Relaxed structures from a DFT study of these cases:
- an O vacancy near the interface of monoclinic HfO2(001) on amorphous SiO2
- an O vacancy with added 2 H near the interface of monoclinic HfO2(001) on amorphous SiO2

They can include metastable forms and reference structures, such as a clean host or a free molecule. Learned potentials proposed many of the starting structures, and made any amorphous part.

A periodic cell (H2Hf50O177Si39, charge +3, net moment 1 μB), relaxed in r2SCAN:
268
Lattice="11.4649 0 0 0.1224 11.5557 0 0 0 26.6217" pbc="T T T"
O 7.79 8.849 0.041
O 10.32 1.881 0.093
O 1.286 6.703 0.142
O 3.792 11.052 0.067
O 6.292 4.27 0.315
O 9.688 5.342 0.494
O 0.624 9.319 0.507
O 7.31 0.257 0.588
O 5.28 7.082 0.71
Hf 10.005 9.047 1.01
Hf 3.376 6.809 1.076
Hf 5.58 11.546 1.131
Hf 0.619 2.179 1.178
Hf 7.912 4.495 1.28
Hf 9.006 0.742 1.389
Hf 4.959 3.365 1.528
Hf 2.452 10.109 1.495
Hf 0.144 5.566 1.573
Hf 6.774 7.923 1.62
O 1.359 0.407 1.676
O 3.635 4.869 1.692
O 8.313 2.652 1.844
O 5.917 9.709 1.909
O 10.698 7.364 1.978
O 7.769 6.182 2.426
O 10.161 10.704 2.378
O 5.567 1.501 2.488
O 0.931 3.741 2.474
O 3.303 8.381 2.509
O 10.815 1.718 2.679
O 1.777 6.273 2.737
O 8.621 8.662 2.67
O 3.976 11.031 2.713
O 6.402 4.024 2.873
O 3.541 2.826 3.139
O 10.338 5.103 3.17
O 1.321 9.786 3.225
O 8.112 0.514 3.271
O 5.877 7.557 3.457
Hf 0.24 0.006 3.665
Hf 2.639 4.59 3.708
Hf 9.52 6.989 3.707
Hf 7.222 2.29 3.8
Hf 4.891 9.351 3.778
Hf 3.978 1.087 4.119
Hf 8.694 10.274 4.128
Hf 10.905 3.357 4.18
Hf 6.354 5.711 4.23
Hf 1.788 7.951 4.154
O 1.966 0.77 4.405
O 8.928 3.017 4.531
O 4.353 5.334 4.456
O 11.263 7.555 4.54
O 6.68 10.003 4.477
O 10.595 10.571 5.017
O 5.896 1.33 5.089
O 1.352 3.638 5.069
O 8.268 5.949 5.1
O 3.675 8.259 5.128
O 11.187 1.484 5.31
O 8.994 8.404 5.349
O 4.403 10.743 5.336
O 6.67 3.789 5.417
O 2.093 6.092 5.378
O 3.612 2.096 5.9
O 10.546 4.41 5.926
O 1.39 8.99 5.891
O 8.312 11.307 5.912
O 5.978 6.613 6.043
Hf 1.607 1.739 6.327
Hf 6.308 10.965 6.343
Hf 8.531 4.064 6.404
Hf 3.944 6.353 6.401
Hf 10.881 8.621 6.37
Hf 9.931 0.426 6.743
Hf 5.365 2.764 6.779
Hf 0.808 5.08 6.823
Hf 7.735 7.359 6.829
Hf 3.138 9.66 6.772
O 2.183 11.457 7.04
O 9.015 2.248 7.149
O 6.759 9.132 7.11
O 4.417 4.552 7.154
O 11.363 6.872 7.236
O 10.916 10.276 7.628
O 6.243 1.04 7.684
O 1.679 3.352 7.702
O 8.612 5.656 7.769
O 4.035 7.951 7.752
O 0.129 1.288 7.945
O 4.808 10.514 7.934
O 7.052 3.62 8.022
O 2.475 5.913 8.035
O 9.381 8.194 8.025
O 8.855 0.079 8.517
O 4.302 2.433 8.547
O 2.031 9.297 8.498
O 11.179 4.708 8.61
O 6.699 7.032 8.679
Hf 1.119 11.117 8.907
Hf 7.944 1.872 8.955
Hf 3.356 4.216 9.016
Hf 5.695 8.807 8.978
Hf 10.255 6.519 9.108
Hf 4.728 0.597 9.329
Hf 0.185 2.9 9.408
Hf 9.405 9.827 9.395
Hf 7.124 5.21 9.492
Hf 2.52 7.558 9.494
O 2.732 0.256 9.675
O 7.416 9.534 9.741
O 9.669 2.433 9.885
O 5.121 4.88 9.888
O 0.561 7.084 9.936
O 11.293 10.138 10.203
O 6.623 0.847 10.278
O 2.056 3.185 10.309
O 9.006 5.371 10.402
O 4.466 7.739 10.394
O 5.163 10.24 10.527
O 0.489 0.999 10.558
O 7.367 3.295 10.569
O 2.864 5.614 10.658
O 9.721 7.926 10.724
O 4.343 1.626 11.086
O 2.143 8.83 11.115
O 9.001 10.958 11.146
O 11.283 3.87 11.271
O 6.745 6.111 11.525
Hf 2.337 1.217 11.566
Hf 9.245 3.616 11.637
Hf 7.087 10.469 11.638
Hf 4.732 5.91 11.682
Hf 0.14 8.238 11.742
Hf 6.157 2.197 11.843
Hf 3.892 9.465 11.931
Hf 10.788 11.54 11.865
Hf 1.578 4.599 12.08
O 3.047 11.136 12.347
Hf 8.426 7.032 12.438
O 7.55 8.765 12.388
O 5.035 3.863 12.528
O 1.49 6.872 12.602
O 11.036 9.826 12.711
O 9.671 1.661 12.809
O 7.248 0.662 12.9
O 2.571 2.896 12.87
O 4.039 7.691 13.008
O 7.64 3.064 13.086
O 9.368 4.946 13.111
O 5.474 10.512 13.109
O 0.743 0.669 13.162
O 10.499 7.074 13.194
O 3.305 5.386 13.316
O 4.813 1.598 13.624
Si 4.023 3.105 13.593
Si 2.742 6.887 13.633
Si 8.287 1.695 13.685
O 0.484 4.777 13.681
Si 10.601 5.587 13.977
Si 5.06 0.049 14.28
O 1.636 9.849 14.291
O 8.065 6.931 14.391
Si 0.877 11.319 14.502
O 10.812 11.054 15.029
O 3.902 3.494 15.111
O 2.327 7.429 15.098
O 3.942 11.068 15.118
O 8.251 1.652 15.303
O 6.181 0.232 15.41
O 8.976 9.13 15.507
O 10.412 5.401 15.57
Si 1.632 8.826 15.568
O 1.547 0.435 15.766
Si 8.233 7.697 15.792
O 11.541 8.677 15.964
Si 10.357 9.805 15.98
Si 6.931 1.371 16.265
O 6.055 2.739 16.432
O 6.782 7.905 16.449
Si 2.933 11.148 16.366
Si 4.665 3.583 16.526
O 2.466 9.62 16.724
O 4.831 5.166 16.799
O 9.051 6.944 17.001
Si 10.261 5.883 17.109
O 10.195 10.383 17.463
O 3.466 0.334 17.634
O 3.635 2.981 17.603
O 0.169 6.586 17.6
O 7.218 0.766 17.735
O 4.597 7.692 17.725
Si 6.109 8.296 17.849
Si 4.215 6.128 17.956
O 6.321 9.881 18.004
O 2.633 5.96 18.12
O 10.004 4.721 18.258
Si 3.161 1.708 18.454
O 1.581 1.744 18.758
Si 1.227 6.353 18.79
Si 7.066 11.088 18.778
Si 10.091 10.597 19.043
O 6.703 7.601 19.218
O 4.95 5.617 19.312
O 10.816 0.353 19.442
O 8.512 10.707 19.419
Si 10.716 4.381 19.705
O 1.395 7.691 19.671
O 4.044 1.743 19.803
O 0.66 5.178 19.751
O 10.775 9.349 19.83
Si 0.418 1.481 19.854
O 11.019 2.827 19.989
O 6.033 11.439 19.972
Si 6.161 6.347 20.074
O 7.355 5.311 20.369
Si 0.731 8.91 20.458
O 1.814 10.127 20.459
Si 4.855 0.767 20.794
O 9.804 4.825 20.985
O 1.196 1.019 21.238
O 5.509 6.741 21.54
Si 8.326 4.896 21.588
Si 2.193 11.238 21.574
O 3.803 11.49 21.594
O 5.795 1.591 21.825
O 0.484 8.521 22.03
O 5.322 4.102 22.089
O 7.814 3.472 22.248
Si 6.316 2.911 22.562
Si 5.049 5.606 22.58
O 8.211 6.073 22.744
O 1.699 10.632 23.042
O 3.518 5.615 23.061
Si 0.694 9.369 23.374
O 5.887 5.826 23.981
Si 7.325 6.564 24
O 10.754 9.893 23.97
O 6.139 2.589 24.173
O 7.026 8.145 24.171
O 9.894 0.76 24.316
O 1.544 4.723 24.303
O 10.9 3.135 24.38
Si 3.113 4.832 24.404
O 4.246 0.712 24.458
O 8.202 10.399 24.466
O 1.272 8.406 24.555
O 3.684 3.335 24.675
O 10.675 5.653 24.742
Si 9.72 10.787 24.791
H 1.619 1.25 24.945
Si 4.792 2.172 24.965
Si 0.179 4.416 25.033
Si 10.806 1.746 25.145
Si 4.287 10.767 25.118
Si 7.214 9.37 25.208
O 8.09 6.114 25.369
H 4.611 5.959 25.518
O 5.8 10.179 25.483
O 0.902 1.307 25.591
O 3.656 5.79 25.664
Si 9.643 6.311 25.774
O 10.11 7.811 26.019
Si 1.357 8.223 26.138
O 9.886 10.775 26.419
O 4.884 1.968 26.599
O 0.512 4.064 26.618
O 2.894 8.593 26.607

A periodic cell (H2Hf50O177Si39, charge +3, net moment 1 μB), relaxed in r2SCAN:
268
Lattice="11.4649 0 0 0.1224 11.5557 0 0 0 26.6217" pbc="T T T"
O 10.284 1.918 0.093
O 7.815 8.886 0.074
O 3.897 11.257 0.093
O 1.383 6.756 0.166
O 6.291 4.102 0.296
O 7.347 0.313 0.522
O 9.651 5.314 0.508
O 0.651 9.321 0.51
O 5.307 7.067 0.65
Hf 10.036 9.015 1.021
Hf 0.641 2.146 1.103
Hf 3.401 6.822 1.067
Hf 5.728 11.366 1.181
Hf 7.913 4.418 1.264
Hf 9.071 0.723 1.37
Hf 2.458 10.127 1.545
Hf 4.928 3.384 1.576
Hf 0.162 5.547 1.559
Hf 6.821 7.816 1.605
O 1.385 0.381 1.757
O 3.692 4.926 1.766
O 8.332 2.617 1.888
O 10.725 7.341 1.992
O 5.991 9.611 1.97
O 5.525 1.472 2.357
O 7.774 6.109 2.414
O 10.161 10.668 2.402
O 0.95 3.733 2.454
O 3.317 8.34 2.515
O 10.81 1.671 2.68
O 8.636 8.603 2.678
O 4.028 10.946 2.74
O 1.766 6.252 2.753
O 6.395 3.984 2.879
O 3.533 2.802 3.143
O 8.039 0.433 3.211
O 10.346 5.066 3.161
O 1.329 9.748 3.226
O 5.872 7.474 3.424
Hf 2.618 4.578 3.727
Hf 9.537 6.943 3.712
Hf 0.363 11.55 3.671
Hf 7.242 2.239 3.778
Hf 4.904 9.273 3.813
Hf 3.97 1.048 4.104
Hf 10.912 3.315 4.148
Hf 8.7 10.232 4.126
Hf 6.35 5.658 4.25
Hf 1.784 7.915 4.157
O 1.981 0.715 4.43
O 8.932 2.951 4.537
O 4.353 5.276 4.496
O 6.689 9.922 4.504
O 11.266 7.517 4.554
O 5.882 1.284 5.034
O 10.591 10.535 5.024
O 1.345 3.595 5.065
O 8.266 5.912 5.097
O 3.674 8.205 5.139
O 11.198 1.445 5.311
O 6.679 3.742 5.418
O 2.089 6.051 5.385
O 9 8.367 5.359
O 4.411 10.692 5.35
O 3.618 2.062 5.891
O 10.544 4.377 5.909
O 1.393 8.962 5.894
O 8.308 11.307 5.884
O 5.978 6.595 6.044
Hf 1.611 1.706 6.334
Hf 6.31 10.929 6.344
Hf 8.539 4.028 6.402
Hf 3.941 6.316 6.415
Hf 10.883 8.594 6.378
Hf 9.93 0.395 6.742
Hf 5.361 2.734 6.771
Hf 0.794 5.044 6.824
Hf 7.738 7.33 6.833
Hf 3.137 9.628 6.784
O 6.772 9.111 7.127
O 2.192 11.429 7.056
O 9.029 2.222 7.16
O 4.43 4.522 7.171
O 11.364 6.843 7.244
O 10.915 10.25 7.634
O 6.241 1.018 7.665
O 1.679 3.324 7.701
O 8.611 5.628 7.763
O 4.036 7.924 7.761
O 0.13 1.258 7.949
O 4.812 10.485 7.945
O 7.056 3.59 8.023
O 2.475 5.882 8.04
O 9.384 8.167 8.034
O 8.84 0.044 8.506
O 4.296 2.403 8.542
O 2.024 9.267 8.504
O 11.171 4.677 8.607
O 6.699 7.006 8.681
Hf 1.119 11.09 8.916
Hf 7.946 1.847 8.956
Hf 3.357 4.189 9.022
Hf 5.696 8.782 8.988
Hf 10.256 6.494 9.114
Hf 4.724 0.573 9.33
Hf 0.183 2.872 9.411
Hf 9.401 9.802 9.402
Hf 7.123 5.183 9.489
Hf 2.519 7.532 9.504
O 2.732 0.226 9.687
O 7.415 9.506 9.755
O 9.668 2.402 9.893
O 5.12 4.856 9.894
O 0.559 7.057 9.947
O 11.287 10.114 10.211
O 6.617 0.827 10.274
O 2.052 3.162 10.31
O 9.004 5.345 10.395
O 4.465 7.715 10.4
O 5.163 10.218 10.538
O 0.488 0.975 10.559
O 7.367 3.273 10.568
O 2.862 5.592 10.663
O 9.718 7.905 10.731
O 4.341 1.611 11.086
O 2.142 8.816 11.118
O 8.998 10.946 11.145
O 11.282 3.851 11.272
O 6.745 6.094 11.527
Hf 2.335 1.202 11.571
Hf 9.242 3.601 11.637
Hf 7.084 10.455 11.646
Hf 4.732 5.895 11.685
Hf 0.135 8.225 11.748
Hf 6.154 2.182 11.841
Hf 3.888 9.455 11.94
Hf 10.783 11.526 11.869
Hf 1.573 4.587 12.086
Hf 8.419 7.019 12.447
O 7.547 8.754 12.399
O 3.05 11.127 12.361
O 5.033 3.85 12.525
O 1.487 6.863 12.61
O 11.034 9.815 12.72
O 9.669 1.65 12.814
O 7.247 0.655 12.903
O 2.569 2.886 12.872
O 4.039 7.682 13.014
O 7.637 3.057 13.081
O 9.363 4.938 13.108
O 5.477 10.506 13.12
O 0.744 0.664 13.157
O 10.492 7.065 13.204
O 3.302 5.379 13.317
O 4.808 1.591 13.629
Si 4.021 3.098 13.593
Si 2.741 6.879 13.638
Si 8.285 1.691 13.688
O 0.476 4.767 13.687
Si 10.592 5.577 13.982
Si 5.065 0.045 14.29
O 1.642 9.851 14.294
O 8.052 6.925 14.397
Si 0.885 11.322 14.502
O 10.825 11.064 15.041
O 3.903 3.509 15.104
O 2.331 7.431 15.102
O 3.956 11.056 15.136
O 8.25 1.667 15.306
O 6.185 0.249 15.419
O 8.998 9.135 15.466
O 10.39 5.389 15.574
Si 1.637 8.829 15.573
O 1.562 0.448 15.755
Si 8.237 7.72 15.781
O 11.548 8.683 15.971
Si 10.363 9.809 15.98
Si 6.928 1.398 16.268
O 6.049 2.763 16.429
O 6.795 7.994 16.432
Si 2.934 11.155 16.372
Si 4.657 3.606 16.523
O 2.463 9.628 16.732
O 4.828 5.187 16.8
O 9.049 6.966 16.994
Si 10.252 5.893 17.108
O 10.169 10.365 17.468
O 3.447 0.356 17.641
O 3.615 3.004 17.588
O 0.179 6.575 17.575
O 7.216 0.813 17.745
O 4.603 7.731 17.694
Si 6.1 8.371 17.823
Si 4.23 6.168 17.952
O 6.263 9.96 18.007
O 2.65 5.991 18.135
O 9.985 4.754 18.276
Si 3.125 1.738 18.44
O 1.544 1.781 18.738
Si 1.227 6.37 18.779
Si 7.046 11.141 18.79
Si 10.069 10.614 19.044
O 6.722 7.694 19.183
O 4.99 5.69 19.305
O 10.786 0.385 19.411
O 8.489 10.727 19.416
O 1.369 7.721 19.642
Si 10.71 4.413 19.718
O 0.663 5.197 19.745
Si 0.39 1.506 19.844
O 4.001 1.787 19.793
O 10.758 9.387 19.858
O 10.995 2.855 19.997
O 6.037 11.523 20
Si 6.188 6.454 20.058
O 7.393 5.442 20.378
Si 0.723 8.93 20.459
O 1.809 10.144 20.455
Si 4.819 0.833 20.793
O 9.816 4.879 21.006
O 1.171 1.032 21.217
O 5.526 6.894 21.506
Si 8.338 4.988 21.6
Si 2.17 11.261 21.575
O 3.783 11.537 21.594
O 5.713 1.722 21.819
O 5.301 4.27 22.023
O 0.501 8.509 22.026
O 7.779 3.563 22.224
Si 6.264 3.059 22.505
Si 5.027 5.77 22.536
O 8.219 6.138 22.782
O 3.488 5.821 22.996
O 1.684 10.631 23.03
Si 0.711 9.353 23.375
O 5.854 5.954 23.95
Si 7.315 6.641 24.02
O 10.752 9.787 24.006
O 6.036 2.773 24.131
O 3.507 3.391 24.25
O 7.075 8.233 24.185
O 10.164 0.709 24.349
Si 3.029 4.949 24.267
O 1.461 4.986 24.273
O 4.33 0.746 24.392
O 11.031 3.094 24.361
O 8.261 10.49 24.522
O 1.343 8.414 24.554
Si 4.608 2.313 24.702
O 10.53 5.581 24.713
Si 9.816 10.796 24.818
Si 0.16 4.441 25.001
Si 4.339 10.846 25.135
Si 11.041 1.729 25.206
Si 7.277 9.44 25.239
O 8.012 6.158 25.42
H 4.626 5.852 25.475
O 3.675 5.679 25.634
O 5.84 10.231 25.553
O 1.05 1.472 25.825
Si 9.588 6.28 25.79
O 10.103 7.762 26.051
Si 1.434 8.268 26.14
O 4.386 2.242 26.415
O 9.935 10.765 26.457
H 3.816 1.439 26.552
O 0.51 4.154 26.598
O 2.964 8.691 26.614

A periodic cell (H2Hf50O177Si39, charge +3, net moment 1 μB), relaxed in r2SCAN:
268
Lattice="11.4649 0 0 0.1224 11.5557 0 0 0 26.6217" pbc="T T T"
O 10.167 1.994 0.075
O 7.863 8.895 0.103
O 3.881 11.153 0.084
O 1.282 6.757 0.155
O 6.319 4.065 0.31
O 7.33 0.329 0.538
O 9.692 5.331 0.502
O 5.433 7.101 0.54
O 0.684 9.356 0.511
Hf 3.555 6.647 0.684
Hf 0.545 2.267 1
Hf 10.032 9.036 1.023
Hf 5.7 11.383 1.178
Hf 7.939 4.434 1.254
Hf 9.045 0.739 1.38
Hf 2.537 9.987 1.511
Hf 4.944 3.388 1.588
Hf 0.181 5.589 1.552
Hf 6.848 7.839 1.622
O 1.624 0.559 1.691
O 3.76 4.976 1.837
O 8.35 2.637 1.924
O 10.712 7.367 1.999
O 5.995 9.633 1.969
O 5.543 1.476 2.398
O 0.941 3.746 2.417
O 7.785 6.119 2.411
O 10.18 10.688 2.41
H 2.067 0.863 2.513
O 3.314 8.362 2.493
O 10.857 1.646 2.644
O 8.641 8.626 2.694
O 4.027 10.97 2.728
O 1.693 6.237 2.817
O 6.405 3.995 2.89
O 3.528 2.798 3.132
O 8.057 0.444 3.234
O 10.336 5.072 3.162
O 1.321 9.798 3.185
O 5.868 7.48 3.416
Hf 2.63 4.61 3.718
Hf 9.541 6.947 3.717
Hf 0.278 11.513 3.721
Hf 7.255 2.26 3.793
Hf 4.881 9.269 3.796
Hf 4.024 1.058 4.123
Hf 10.921 3.331 4.127
Hf 1.79 7.922 4.118
Hf 8.661 10.229 4.146
Hf 6.346 5.669 4.25
O 1.973 0.755 4.317
O 4.361 5.264 4.53
O 6.672 9.924 4.513
O 8.954 2.944 4.55
O 11.263 7.541 4.552
O 1.345 3.598 5.043
O 10.567 10.532 5.046
O 5.904 1.292 5.063
O 8.264 5.915 5.1
O 3.667 8.21 5.13
O 11.195 1.431 5.307
O 4.401 10.704 5.34
O 6.693 3.744 5.425
O 2.096 6.063 5.397
O 8.996 8.37 5.371
O 3.621 2.058 5.89
O 10.555 4.381 5.9
O 1.388 8.981 5.867
O 8.297 11.298 5.908
O 5.979 6.607 6.045
Hf 1.61 1.722 6.312
Hf 8.55 4.035 6.405
Hf 3.942 6.318 6.42
Hf 10.889 8.589 6.383
Hf 6.297 10.929 6.358
Hf 9.917 0.402 6.766
Hf 5.37 2.742 6.787
Hf 0.802 5.049 6.817
Hf 7.738 7.331 6.838
Hf 3.126 9.63 6.77
O 2.174 11.436 7.017
O 6.769 9.113 7.133
O 9.028 2.228 7.171
O 4.439 4.527 7.184
O 11.37 6.844 7.245
O 10.911 10.252 7.637
O 6.24 1.018 7.681
O 1.68 3.321 7.684
O 8.614 5.63 7.766
O 4.03 7.932 7.759
O 0.129 1.266 7.943
O 4.803 10.49 7.939
O 7.054 3.593 8.029
O 2.477 5.88 8.046
O 9.386 8.164 8.041
O 8.843 0.051 8.524
O 4.297 2.406 8.545
O 2.016 9.272 8.491
O 11.174 4.677 8.602
O 6.697 7.006 8.685
Hf 1.114 11.096 8.906
Hf 7.941 1.853 8.969
Hf 3.36 4.194 9.028
Hf 5.693 8.784 8.989
Hf 10.257 6.492 9.117
Hf 4.723 0.575 9.334
Hf 0.18 2.875 9.41
Hf 9.401 9.797 9.41
Hf 7.122 5.188 9.498
Hf 2.518 7.537 9.501
O 2.727 0.236 9.67
O 7.413 9.509 9.756
O 9.667 2.406 9.898
O 5.121 4.856 9.902
O 0.56 7.057 9.946
O 11.29 10.122 10.208
O 6.617 0.829 10.284
O 2.049 3.166 10.304
O 9.006 5.345 10.397
O 4.465 7.718 10.4
O 5.159 10.221 10.535
O 0.486 0.979 10.556
O 7.367 3.275 10.575
O 2.864 5.596 10.667
O 9.719 7.909 10.733
O 4.338 1.614 11.085
O 2.143 8.815 11.114
O 8.998 10.941 11.153
O 11.281 3.854 11.271
O 6.746 6.095 11.533
Hf 2.332 1.206 11.566
Hf 9.243 3.602 11.644
Hf 7.083 10.457 11.649
Hf 4.731 5.895 11.693
Hf 0.137 8.224 11.75
Hf 6.151 2.183 11.85
Hf 3.888 9.454 11.939
Hf 10.785 11.528 11.87
Hf 1.571 4.59 12.087
O 3.044 11.126 12.345
O 7.541 8.754 12.401
O 5.032 3.852 12.531
Hf 8.417 7.022 12.461
O 1.487 6.863 12.611
O 11.038 9.815 12.715
O 9.668 1.652 12.815
O 7.247 0.655 12.907
O 2.568 2.888 12.868
O 4.038 7.68 13.015
O 7.637 3.056 13.086
O 9.362 4.94 13.113
O 5.472 10.509 13.117
O 0.747 0.666 13.155
O 10.492 7.067 13.205
O 3.3 5.378 13.322
O 4.806 1.592 13.627
Si 4.017 3.099 13.597
Si 2.739 6.879 13.642
Si 8.285 1.69 13.692
O 0.475 4.767 13.686
Si 10.593 5.579 13.987
Si 5.062 0.046 14.291
O 1.641 9.851 14.293
O 8.054 6.929 14.408
Si 0.884 11.323 14.501
O 10.819 11.065 15.026
O 3.896 3.502 15.109
O 2.326 7.432 15.103
O 3.948 11.059 15.13
O 8.25 1.661 15.309
O 6.182 0.247 15.418
O 8.99 9.139 15.475
O 10.397 5.394 15.577
Si 1.634 8.831 15.575
O 1.556 0.446 15.756
Si 8.24 7.719 15.797
O 11.543 8.689 15.97
Si 10.358 9.817 15.977
Si 6.927 1.394 16.271
O 6.048 2.761 16.424
Si 2.933 11.156 16.373
Si 4.657 3.604 16.526
O 6.8 7.97 16.458
O 2.462 9.63 16.731
O 4.828 5.186 16.796
O 9.066 6.971 17.001
Si 10.266 5.895 17.114
O 10.173 10.39 17.457
O 3.455 0.356 17.636
O 3.62 3.003 17.594
O 0.193 6.579 17.577
O 7.213 0.808 17.746
O 4.603 7.725 17.701
Si 6.1 8.36 17.846
Si 4.236 6.16 17.958
O 6.274 9.951 18.001
O 2.656 5.984 18.138
O 9.998 4.751 18.273
Si 3.135 1.734 18.446
O 1.555 1.77 18.742
Si 1.238 6.369 18.786
Si 7.05 11.133 18.789
Si 10.075 10.618 19.039
O 6.699 7.697 19.221
O 4.999 5.673 19.303
O 10.792 0.384 19.419
O 8.495 10.724 19.412
Si 10.719 4.41 19.719
O 0.672 5.195 19.746
O 1.38 7.719 19.65
Si 0.399 1.503 19.849
O 4.016 1.778 19.794
O 10.768 9.381 19.831
O 11.006 2.853 19.995
O 6.039 11.505 19.997
Si 6.172 6.444 20.09
O 7.395 5.449 20.397
Si 0.726 8.933 20.454
O 1.814 10.146 20.454
Si 4.833 0.824 20.796
O 9.823 4.874 21.001
O 1.179 1.031 21.222
O 5.495 6.855 21.533
Si 8.35 4.988 21.608
Si 2.181 11.26 21.576
O 3.793 11.534 21.597
O 5.742 1.697 21.819
O 5.295 4.229 22.032
O 0.478 8.53 22.021
O 7.792 3.559 22.223
Si 6.282 3.039 22.51
Si 5.031 5.725 22.584
O 8.269 6.132 22.795
O 1.7 10.63 23.031
O 3.506 5.78 23.072
Si 0.703 9.37 23.368
O 5.912 5.872 23.948
Si 7.335 6.591 24.033
O 10.76 9.844 24.005
O 6.092 2.716 24.136
O 1.459 4.771 24.119
O 7.085 8.183 24.218
O 10.017 0.743 24.328
O 3.551 3.309 24.268
Si 3.034 4.868 24.318
O 4.379 0.689 24.418
O 10.857 3.145 24.362
O 1.306 8.413 24.546
O 8.245 10.45 24.53
Si 4.666 2.261 24.71
O 10.623 5.673 24.711
Si 9.784 10.806 24.818
Si 0.156 4.439 24.938
Si 4.362 10.78 25.126
Si 10.889 1.769 25.171
Si 7.284 9.391 25.258
O 8.065 6.131 25.429
O 5.853 10.177 25.583
O 3.483 5.52 25.72
O 0.899 1.467 25.781
Si 9.635 6.306 25.787
O 10.122 7.802 26.051
Si 1.387 8.249 26.128
O 4.45 2.171 26.445
O 9.939 10.8 26.46
H 3.785 1.45 26.553
O 0.516 4.146 26.552
O 2.957 8.604 26.561
